Relaxed structures from a DFT study of a free-standing (100) film of 6 cation layers cut from polar orthorhombic (Pca21) HfO2; polar axis c, 1×2 cell, bare, doped with 1 Ti for Hf per 51 Å² cell

They can include metastable forms, forms that only their symmetry keeps from distorting, and reference structures, such as a clean host or a free molecule. Many lattices were held, and may come from another functional. Learned potentials proposed many of the starting structures, and made any amorphous part.

A film (23 Hf, 48 O and 1 Ti atoms), relaxed in r2SCAN+rVV10:
72
Lattice="5.0147 0 0 0 10.0762 0 0 0 29.2" pbc="T T F"
O 2.487 2.43 6.993
O 2.498 7.481 7
O 0.039 0.088 7.19
O 0.044 5.132 7.182
Hf 1.304 3.714 7.926
Hf 1.307 8.755 7.934
Hf 3.727 1.265 8.108
Hf 3.735 6.303 8.108
O 4.799 2.82 8.798
O 4.814 7.852 8.816
O 2.422 4.977 9.027
O 2.417 10.017 9.046
O 2.387 2.476 9.577
O 2.403 7.512 9.588
O 4.774 0.38 9.909
O 4.779 5.412 9.901
Hf 3.704 3.742 10.507
Hf 3.716 8.78 10.517
Hf 1.327 1.239 10.826
Hf 1.319 6.285 10.824
O 0.311 2.959 11.419
O 0.324 8.011 11.433
O 2.668 5.004 11.787
O 2.684 10.043 11.805
O 2.695 2.493 12.139
O 2.705 7.535 12.16
O 0.332 0.473 12.587
O 0.318 5.51 12.568
Hf 1.335 3.747 13.129
Hf 1.364 8.787 13.152
Hf 3.698 1.244 13.463
Hf 3.702 6.28 13.473
O 4.678 3.021 14.035
O 4.741 8.027 14.063
O 2.342 5.022 14.45
O 2.361 10.051 14.477
O 2.283 2.501 14.72
O 2.37 7.539 14.774
O 4.707 0.488 15.216
O 4.713 5.536 15.214
Hf 3.638 3.782 15.735
Hf 3.742 8.784 15.79
Hf 1.36 1.201 16.084
Hf 1.324 6.325 16.124
O 0.191 2.89 16.728
O 0.42 8.132 16.721
O 2.748 0.006 17.068
O 2.636 5.034 17.076
O 2.648 2.538 17.25
O 2.789 7.567 17.43
O 0.261 5.533 17.801
O 0.437 0.51 17.955
Hf 1.254 3.749 18.345
Hf 1.53 8.872 18.471
Hf 3.788 1.489 18.583
Hf 3.713 6.287 18.806
O 4.614 3.133 19.397
O 0.012 7.884 19.438
O 2.78 0.071 19.645
O 2.198 5.101 19.605
O 2.181 2.512 19.773
O 2.555 7.646 20.112
O 4.56 5.447 20.572
O 0.142 0.534 20.833
Hf 3.174 3.916 21.044
Hf 4.033 8.939 21.11
Hf 1.154 6.485 21.161
Ti 1.898 1.033 21.253
O 2.645 2.378 22.207
O 2.183 5.197 22.18
O 0.124 7.777 22.204
O 2.566 9.726 22.169

A film (23 Hf, 48 O and 1 Ti atoms), relaxed in r2SCAN+rVV10:
72
Lattice="5.0147 0 0 0 10.0762 0 0 0 29.3" pbc="T T F"
O 2.472 2.437 7.02
O 2.468 7.469 7.023
O 0.02 0.088 7.204
O 0.018 5.125 7.213
Hf 1.285 3.714 7.955
Hf 1.283 8.752 7.952
Hf 3.711 1.263 8.129
Hf 3.708 6.3 8.134
O 4.788 2.813 8.832
O 4.784 7.853 8.827
O 2.397 4.976 9.066
O 2.399 10.015 9.055
O 2.378 2.473 9.607
O 2.375 7.51 9.613
O 4.757 0.371 9.922
O 4.754 5.413 9.933
Hf 3.689 3.739 10.539
Hf 3.692 8.777 10.535
Hf 1.303 1.239 10.843
Hf 1.303 6.276 10.853
O 0.294 2.959 11.45
O 0.295 7.998 11.445
O 2.656 4.998 11.828
O 2.655 10.037 11.813
O 2.669 2.488 12.179
O 2.669 7.523 12.19
O 0.303 0.46 12.591
O 0.302 5.502 12.606
Hf 1.324 3.744 13.171
Hf 1.322 8.78 13.168
Hf 3.681 1.233 13.483
Hf 3.675 6.268 13.501
O 4.688 2.994 14.067
O 4.687 8.028 14.06
O 2.322 5.009 14.504
O 2.33 10.048 14.473
O 2.326 2.493 14.788
O 2.323 7.525 14.813
O 4.691 0.465 15.219
O 4.683 5.518 15.248
Hf 3.668 3.756 15.806
Hf 3.682 8.784 15.796
Hf 1.326 1.225 16.096
Hf 1.321 6.264 16.146
O 0.29 2.976 16.697
O 0.306 8.025 16.704
O 2.658 5 17.128
O 2.67 10.052 17.061
O 2.644 2.476 17.452
O 2.659 7.512 17.507
O 0.322 0.452 17.842
O 0.289 5.482 17.876
Hf 1.286 3.743 18.447
Hf 1.309 8.81 18.448
Hf 3.705 1.229 18.716
Hf 3.686 6.251 18.805
O 4.686 2.939 19.348
O 4.795 7.911 19.406
O 2.568 9.906 19.592
O 2.368 4.952 19.706
O 2.333 2.385 20.215
O 2.454 7.458 20.316
O 4.935 0.309 20.454
O 4.76 5.312 20.524
Hf 3.75 8.877 21.135
Hf 3.671 3.733 21.152
Ti 1.241 1.265 21.313
Hf 1.273 6.223 21.373
O 0.079 2.54 22.026
O 2.396 0.127 22.135
O 0.021 7.671 22.095
O 2.446 4.9 22.28

A film (23 Hf, 48 O and 1 Ti atoms), relaxed in r2SCAN+rVV10:
72
Lattice="5.0147 0 0 0 10.0762 0 0 0 29.2" pbc="T T F"
O 2.505 2.391 6.992
O 2.506 7.431 6.992
O 0.053 0.043 7.176
O 0.054 5.082 7.174
Hf 1.319 3.673 7.922
Hf 1.319 8.711 7.924
Hf 3.746 1.22 8.1
Hf 3.747 6.258 8.099
O 4.824 2.769 8.8
O 4.825 7.806 8.802
O 2.434 4.936 9.026
O 2.433 9.974 9.03
O 2.414 2.431 9.582
O 2.414 7.47 9.581
O 4.794 0.327 9.893
O 4.794 5.364 9.89
Hf 3.727 3.698 10.507
Hf 3.726 8.737 10.508
Hf 1.337 1.196 10.816
Hf 1.335 6.235 10.813
O 0.326 2.911 11.42
O 0.324 7.95 11.422
O 2.69 4.96 11.784
O 2.692 9.998 11.788
O 2.704 2.448 12.158
O 2.701 7.487 12.157
O 0.336 0.412 12.561
O 0.333 5.449 12.555
Hf 1.36 3.702 13.141
Hf 1.359 8.74 13.144
Hf 3.714 1.187 13.458
Hf 3.711 6.225 13.453
O 4.738 2.933 14.044
O 4.738 7.97 14.048
O 2.371 4.961 14.45
O 2.373 9.998 14.456
O 2.377 2.442 14.785
O 2.373 7.481 14.785
O 4.741 0.405 15.176
O 4.738 5.445 15.163
Hf 3.737 3.709 15.78
Hf 3.732 8.746 15.782
Hf 1.351 1.171 16.083
Hf 1.336 6.217 16.081
O 0.331 2.874 16.686
O 0.329 7.925 16.696
O 2.67 4.972 17.052
O 2.684 10.009 17.065
O 2.736 2.465 17.445
O 2.723 7.506 17.453
O 0.22 5.307 17.739
O 0.255 0.277 17.771
Hf 1.386 3.735 18.405
Hf 1.386 8.764 18.432
Hf 3.753 1.196 18.706
Hf 3.722 6.217 18.704
O 0.09 2.564 19.377
O 0.074 7.58 19.388
O 2.348 0.062 19.634
O 2.234 5.165 19.6
O 2.511 2.69 20.205
O 2.496 7.665 20.242
O 4.633 5.245 20.433
O 4.733 0.276 20.472
Hf 1.027 6.505 21.114
Hf 1.012 1.633 21.165
Ti 3.428 4.068 21.223
Hf 3.429 9.132 21.312
O 4.693 2.921 22.004
O 4.856 7.817 22.042
O 2.274 5.124 22.133
O 2.194 0.338 22.208

A film (23 Hf, 48 O and 1 Ti atoms), relaxed in r2SCAN+rVV10:
72
Lattice="5.0147 0 0 0 10.0762 0 0 0 29.3" pbc="T T F"
O 2.463 2.479 7.025
O 2.462 7.515 7.029
O 0.012 0.132 7.209
O 0.011 5.169 7.214
Hf 1.278 3.76 7.959
Hf 1.276 8.798 7.958
Hf 3.704 1.308 8.133
Hf 3.704 6.345 8.138
O 4.781 2.857 8.834
O 4.779 7.897 8.833
O 2.392 5.022 9.067
O 2.392 10.06 9.062
O 2.372 2.518 9.613
O 2.371 7.555 9.619
O 4.751 0.415 9.927
O 4.752 5.455 9.933
Hf 3.684 3.786 10.542
Hf 3.686 8.823 10.541
Hf 1.296 1.285 10.848
Hf 1.298 6.321 10.856
O 0.285 3.002 11.453
O 0.287 8.041 11.451
O 2.649 0.007 11.821
O 2.651 5.044 11.829
O 2.658 2.533 12.185
O 2.66 7.568 12.201
O 0.295 0.502 12.594
O 0.296 5.545 12.603
Hf 1.317 3.791 13.177
Hf 1.313 8.825 13.173
Hf 3.672 1.278 13.485
Hf 3.675 6.311 13.508
O 4.681 3.035 14.063
O 4.684 8.072 14.068
O 2.32 0.014 14.485
O 2.324 5.049 14.505
O 2.324 2.53 14.801
O 2.332 7.568 14.837
O 4.682 0.509 15.218
O 4.697 5.545 15.233
Hf 3.672 3.793 15.81
Hf 3.673 8.843 15.805
Hf 1.321 1.261 16.108
Hf 1.318 6.304 16.155
O 0.293 2.995 16.68
O 0.279 8.044 16.693
O 2.651 0.01 17.086
O 2.685 5.066 17.119
O 2.64 2.498 17.486
O 2.576 7.587 17.592
O 0.27 0.381 17.818
O 0.281 5.472 17.836
Ti 1.204 8.855 18.333
Hf 1.262 3.762 18.44
Hf 3.622 1.13 18.751
Hf 3.685 6.269 18.777
O 4.779 2.791 19.336
O 4.967 7.935 19.312
O 2.296 9.827 19.604
O 2.435 4.898 19.672
O 2.447 2.318 20.232
O 4.715 0.283 20.442
O 4.862 5.247 20.433
O 2.672 7.281 20.413
Hf 3.77 3.684 21.124
Hf 3.788 8.747 21.202
Hf 1.283 1.095 21.305
Hf 1.371 6.115 21.361
O 0.085 2.533 22.069
O 0.153 7.595 22.072
O 2.497 9.913 22.241
O 2.525 4.798 22.275

A film (23 Hf, 48 O and 1 Ti atoms), relaxed in r2SCAN+rVV10:
72
Lattice="5.0147 0 0 0 10.0762 0 0 0 29.3" pbc="T T F"
O 2.523 2.355 7.026
O 2.508 7.369 7.019
O 0.059 5.027 7.21
O 0.066 10.074 7.188
Hf 1.324 8.661 7.941
Hf 1.329 3.626 7.96
Hf 3.764 1.171 8.122
Hf 3.752 6.208 8.13
O 4.828 7.759 8.823
O 4.846 2.713 8.85
O 2.456 9.919 9.023
O 2.444 4.886 9.065
O 2.431 2.381 9.619
O 2.415 7.421 9.613
O 4.814 0.267 9.903
O 4.805 5.315 9.926
Hf 3.734 3.657 10.544
Hf 3.727 8.694 10.527
Hf 1.326 1.165 10.841
Hf 1.341 6.193 10.852
O 0.321 2.868 11.48
O 0.315 7.894 11.453
O 2.695 4.922 11.821
O 2.677 9.961 11.773
O 2.706 2.418 12.204
O 2.701 7.445 12.197
O 0.318 0.353 12.571
O 0.336 5.407 12.607
Hf 1.381 3.681 13.192
Hf 1.349 8.697 13.164
Hf 3.725 1.156 13.473
Hf 3.721 6.198 13.505
O 4.803 2.86 14.129
O 4.727 7.94 14.093
O 2.37 9.988 14.399
O 2.398 4.928 14.501
O 2.428 2.421 14.839
O 2.344 7.454 14.831
O 4.717 0.364 15.218
O 4.756 5.416 15.232
Hf 3.777 3.677 15.844
Hf 3.688 8.72 15.814
Hf 1.313 1.192 16.059
Hf 1.347 6.197 16.17
O 0.419 2.928 16.76
O 0.231 7.868 16.81
O 2.446 9.882 16.934
O 2.706 4.92 17.104
O 2.639 7.471 17.514
O 2.828 2.368 17.566
O 0.116 0.36 17.815
O 0.307 5.328 17.859
Hf 1.47 3.71 18.497
Hf 1.367 8.838 18.47
Hf 3.801 6.288 18.721
Ti 3.896 1.287 18.773
O 2.558 0.152 19.47
O 4.988 2.668 19.455
O 4.935 7.794 19.489
O 2.385 5.167 19.65
O 2.373 7.797 20.225
O 2.4 2.756 20.311
O 4.862 0.326 20.422
O 4.74 5.392 20.505
Hf 3.507 9.182 21.205
Hf 1.003 1.669 21.275
Hf 3.419 4.19 21.344
Hf 1.002 6.702 21.254
O 2.268 0.342 22.146
O 4.779 2.917 22.183
O 4.792 7.951 22.171
O 2.204 5.438 22.281

A film (23 Hf, 48 O and 1 Ti atoms), relaxed in r2SCAN+rVV10:
72
Lattice="5.0147 0 0 0 10.0762 0 0 0 29.2" pbc="T T F"
O 2.446 2.477 7.007
O 2.445 7.514 7.011
O 5.008 0.127 7.19
O 5.009 5.166 7.192
Hf 1.26 3.757 7.939
Hf 1.258 8.795 7.94
Hf 3.687 1.304 8.114
Hf 3.688 6.342 8.117
O 4.766 2.853 8.817
O 4.764 7.892 8.82
O 2.377 5.019 9.042
O 2.377 10.057 9.041
O 2.355 2.515 9.596
O 2.352 7.555 9.602
O 4.736 0.41 9.907
O 4.737 5.449 9.909
Hf 3.667 3.784 10.523
Hf 3.666 8.823 10.524
Hf 1.274 1.285 10.831
Hf 1.275 6.322 10.835
O 0.268 3.001 11.437
O 0.259 8.033 11.444
O 2.626 0.008 11.797
O 2.629 5.047 11.799
O 2.645 2.536 12.172
O 2.64 7.573 12.181
O 0.269 0.495 12.576
O 0.273 5.539 12.581
Hf 1.306 3.796 13.156
Hf 1.294 8.823 13.161
Hf 3.65 1.271 13.468
Hf 3.658 6.322 13.483
O 4.69 3.014 14.061
O 4.674 8.068 14.078
O 2.293 0.022 14.451
O 2.319 5.055 14.469
O 2.319 2.54 14.79
O 2.309 7.573 14.813
O 4.644 0.498 15.213
O 4.682 5.553 15.208
Hf 3.676 3.806 15.784
Hf 3.658 8.821 15.821
Hf 1.28 1.272 16.058
Hf 1.298 6.317 16.14
O 0.275 2.992 16.7
O 0.262 8.047 16.761
O 2.542 10.068 17.035
O 2.631 5.021 17.079
O 2.628 2.471 17.467
O 2.628 7.567 17.508
O 0.171 0.465 17.814
O 0.256 5.412 17.783
Ti 3.687 1.282 18.531
Hf 1.245 3.741 18.488
Hf 1.307 8.927 18.541
Hf 3.696 6.267 18.682
O 4.68 2.688 19.299
O 4.941 7.706 19.393
O 2.834 10.054 19.521
O 2.455 4.981 19.621
O 2.277 2.493 20.173
O 2.511 7.511 20.246
O 4.944 5.089 20.348
O 0.353 9.965 20.37
Hf 3.728 3.681 21.088
Hf 3.922 8.744 21.106
Hf 1.352 6.164 21.238
Hf 1.41 1.159 21.367
O 4.97 2.407 22.026
O 0.08 7.469 22.092
O 2.521 4.874 22.193
O 2.76 10.016 22.179

A film (23 Hf, 48 O and 1 Ti atoms), relaxed in r2SCAN+rVV10:
72
Lattice="5.0147 0 0 0 10.0762 0 0 0 29.3" pbc="T T F"
O 2.48 2.527 7.023
O 2.487 7.571 7.002
O 0.03 0.181 7.2
O 0.033 5.217 7.183
Hf 1.292 3.813 7.944
Hf 1.301 8.849 7.939
Hf 3.724 1.355 8.128
Hf 3.727 6.397 8.109
O 4.799 2.909 8.821
O 4.811 7.939 8.817
O 2.414 5.075 9.039
O 2.413 0.032 9.052
O 2.393 2.565 9.623
O 2.401 7.608 9.588
O 4.772 0.468 9.918
O 4.777 5.494 9.896
Hf 3.713 3.835 10.524
Hf 3.704 8.878 10.528
Hf 1.319 6.373 10.812
Hf 1.31 1.331 10.857
O 0.302 3.049 11.446
O 0.305 8.083 11.43
O 2.661 0.051 11.817
O 2.672 5.095 11.787
O 2.664 2.575 12.229
O 2.674 7.619 12.158
O 0.293 0.543 12.589
O 0.32 5.58 12.556
Hf 1.335 3.848 13.165
Hf 1.337 8.876 13.164
Hf 3.696 6.365 13.436
Hf 3.691 1.321 13.527
O 4.706 8.092 14.028
O 4.727 3.06 14.059
O 2.371 5.105 14.432
O 2.312 0.082 14.493
O 2.356 7.604 14.78
O 2.423 2.621 14.947
O 4.704 0.508 15.212
O 4.732 5.492 15.159
Ti 3.792 3.888 15.667
Hf 3.72 8.845 15.792
Hf 1.409 6.239 16.069
Hf 1.323 1.282 16.158
O 0.303 7.967 16.622
O 0.071 3.025 16.656
O 2.732 4.865 16.998
O 2.606 9.998 17.089
O 2.648 7.435 17.448
O 2.342 2.319 17.724
O 0.188 0.341 17.792
O 0.344 5.521 17.765
Hf 1.245 8.739 18.377
Hf 1.166 3.78 18.46
Hf 3.687 6.167 18.715
Hf 3.61 1.125 18.803
O 4.754 7.824 19.331
O 4.749 2.743 19.371
O 2.453 4.813 19.638
O 2.329 9.873 19.693
O 2.433 7.317 20.21
O 4.896 5.139 20.331
O 2.494 2.247 20.445
O 4.757 0.171 20.478
Hf 3.713 8.663 21.145
Hf 3.77 3.634 21.179
Hf 1.316 6.086 21.313
Hf 1.287 1.006 21.402
O 0.022 7.46 22.044
O 0.075 2.48 22.123
O 2.552 4.863 22.249
O 2.456 9.753 22.298

A film (23 Hf, 48 O and 1 Ti atoms), relaxed in r2SCAN+rVV10:
72
Lattice="5.0147 0 0 0 10.0762 0 0 0 29.2" pbc="T T F"
O 2.661 2.5 6.982
O 2.668 7.546 6.981
O 0.207 0.15 7.156
O 0.211 5.191 7.153
Hf 1.472 3.784 7.908
Hf 1.475 8.824 7.91
Hf 3.907 1.329 8.085
Hf 3.908 6.369 8.082
O 4.983 2.876 8.795
O 4.993 7.908 8.801
O 2.596 0.009 9.003
O 2.601 5.044 8.994
O 2.565 2.546 9.576
O 2.575 7.579 9.574
O 4.962 0.424 9.871
O 4.962 5.464 9.872
Hf 3.872 3.821 10.492
Hf 3.883 8.849 10.498
Hf 1.49 1.308 10.799
Hf 1.483 6.361 10.806
O 0.437 2.995 11.436
O 0.465 8.058 11.441
O 2.846 0.042 11.745
O 2.821 5.073 11.75
O 2.826 2.563 12.164
O 2.846 7.605 12.161
O 0.469 5.551 12.539
O 0.498 0.517 12.551
Hf 1.476 3.814 13.138
Hf 1.517 8.864 13.158
Hf 3.897 1.336 13.423
Hf 3.878 6.357 13.45
O 4.867 3.044 14.081
O 4.943 8.04 14.103
O 2.631 0.045 14.396
O 2.523 5.072 14.4
O 2.496 2.532 14.803
O 2.558 7.632 14.778
O 4.856 5.469 15.146
O 0.003 0.468 15.156
Ti 1.494 1.322 15.867
Hf 3.869 3.827 15.904
Hf 1.477 6.349 15.894
Hf 3.856 8.964 15.896
O 0.389 2.626 16.616
O 0.244 7.714 16.675
O 2.285 10.071 16.937
O 2.415 4.959 17.006
O 2.793 2.485 17.429
O 2.674 7.51 17.449
O 4.821 4.833 17.691
O 4.687 9.857 17.715
Hf 1.262 3.554 18.359
Hf 1.177 8.622 18.369
Hf 3.522 1.052 18.698
Hf 3.548 6.064 18.667
O 0.024 2.277 19.286
O 5.002 7.334 19.318
O 2.095 4.968 19.596
O 2.06 10.016 19.587
O 2.396 2.46 20.185
O 2.378 7.496 20.195
O 4.501 0.068 20.42
O 4.517 5.103 20.403
Hf 0.89 1.333 21.093
Hf 0.889 6.375 21.102
Hf 3.281 3.894 21.306
Hf 3.277 8.914 21.311
O 4.714 2.646 22.017
O 4.708 7.674 22.038
O 2.038 0.094 22.212
O 2.042 5.139 22.219

A film (23 Hf, 48 O and 1 Ti atoms), relaxed in r2SCAN+rVV10:
72
Lattice="5.0147 0 0 0 10.0762 0 0 0 29.3" pbc="T T F"
O 2.517 2.39 7.04
O 2.502 7.395 7.02
O 0.061 0.031 7.193
O 0.049 5.055 7.224
Hf 1.319 8.69 7.941
Hf 1.318 3.656 7.974
Hf 3.762 1.202 8.13
Hf 3.741 6.239 8.139
O 4.824 7.787 8.826
O 4.837 2.745 8.872
O 2.455 9.949 9.011
O 2.433 4.918 9.079
O 2.416 2.418 9.635
O 2.409 7.449 9.614
O 4.809 0.294 9.91
O 4.792 5.35 9.948
Hf 3.727 8.718 10.529
Hf 3.709 3.7 10.56
Hf 1.316 1.196 10.844
Hf 1.333 6.232 10.867
O 0.27 2.879 11.511
O 0.332 7.945 11.459
O 2.669 9.996 11.737
O 2.667 4.943 11.847
O 2.652 2.441 12.226
O 2.719 7.476 12.199
O 0.338 0.401 12.608
O 0.322 5.451 12.618
Hf 1.315 3.701 13.21
Hf 1.383 8.744 13.171
Hf 3.75 1.237 13.468
Hf 3.715 6.233 13.533
O 4.644 3.012 14.108
O 4.773 7.965 14.114
O 2.584 9.928 14.341
O 2.341 4.949 14.518
O 2.384 7.49 14.824
O 2.271 2.374 14.893
O 4.911 0.504 15.259
O 4.703 5.458 15.264
Hf 3.622 3.718 15.84
Hf 3.688 8.83 15.793
Hf 1.302 6.292 16.121
Ti 1.229 1.33 16.214
O 0.29 2.938 16.74
O 0.305 8.028 16.713
O 2.579 0.097 16.975
O 2.665 5.072 17.116
O 2.653 2.571 17.51
O 2.695 7.622 17.469
O 0.261 0.486 17.826
O 0.291 5.505 17.859
Hf 1.305 8.875 18.404
Hf 1.317 3.829 18.487
Hf 3.699 1.312 18.748
Hf 3.704 6.337 18.752
O 4.775 2.947 19.401
O 4.8 7.984 19.375
O 2.403 0.021 19.632
O 2.404 5.064 19.693
O 2.407 2.537 20.248
O 2.43 7.562 20.232
O 4.804 0.367 20.449
O 4.81 5.396 20.471
Hf 3.73 8.892 21.146
Hf 3.722 3.861 21.182
Hf 1.281 1.278 21.339
Hf 1.297 6.321 21.341
O 0.023 2.675 22.109
O 0.032 7.726 22.09
O 2.477 10.064 22.242
O 2.479 5.038 22.28

A film (23 Hf, 48 O and 1 Ti atoms), relaxed in r2SCAN+rVV10:
72
Lattice="5.0147 0 0 0 10.0762 0 0 0 29.4" pbc="T T F"
O 4.802 1.083 6.995
O 4.803 6.117 7.001
O 2.262 3.405 7.23
O 2.262 8.442 7.224
Hf 1.042 4.882 7.909
Hf 1.042 9.922 7.9
Hf 3.584 2.22 8.144
Hf 3.582 7.258 8.142
O 4.817 3.661 8.763
O 4.816 8.701 8.753
O 2.489 0.679 9.062
O 2.491 5.717 9.069
O 5.013 1.036 9.61
O 0.002 6.075 9.62
O 2.682 3.055 9.983
O 2.686 8.091 9.975
Hf 3.894 4.611 10.519
Hf 3.897 9.645 10.511
Hf 1.391 1.836 10.893
Hf 1.403 6.868 10.899
O 0.156 3.366 11.41
O 0.177 8.41 11.399
O 2.458 0.281 11.832
O 2.456 5.31 11.842
O 4.941 0.71 12.229
O 4.947 5.756 12.254
O 2.199 2.65 12.702
O 2.245 7.704 12.682
Hf 0.99 4.229 13.192
Hf 1.009 9.26 13.172
Hf 3.515 1.413 13.562
Hf 3.506 6.437 13.599
O 4.699 2.985 14.058
O 4.749 8 14.057
O 2.413 4.915 14.525
O 2.432 9.99 14.538
O 4.972 0.329 14.88
O 4.924 5.279 14.962
O 2.686 7.308 15.343
O 2.732 2.31 15.371
Ti 3.93 3.727 15.769
Hf 3.936 8.833 15.838
Hf 1.412 1.029 16.219
Hf 1.458 5.973 16.241
O 0.17 2.7 16.651
O 0.237 7.609 16.707
O 2.715 4.503 17.108
O 2.515 9.593 17.157
O 5.006 10.021 17.554
O 0.182 5.057 17.712
O 2.224 1.862 17.979
O 2.334 6.916 17.972
Hf 1.075 3.426 18.541
Hf 1.076 8.439 18.477
Hf 3.555 0.648 18.877
Hf 3.627 5.688 18.877
O 4.74 2.236 19.389
O 4.809 7.26 19.441
O 2.47 4.24 19.776
O 2.443 9.26 19.778
O 4.958 9.648 20.326
O 4.985 4.574 20.388
O 2.62 1.614 20.617
O 2.674 6.64 20.633
Hf 3.866 3.046 21.262
Hf 3.887 8.094 21.255
Hf 1.399 0.382 21.488
Hf 1.416 5.445 21.503
O 0.169 1.85 22.164
O 0.204 6.928 22.182
O 2.646 4.183 22.405
O 2.661 9.232 22.395
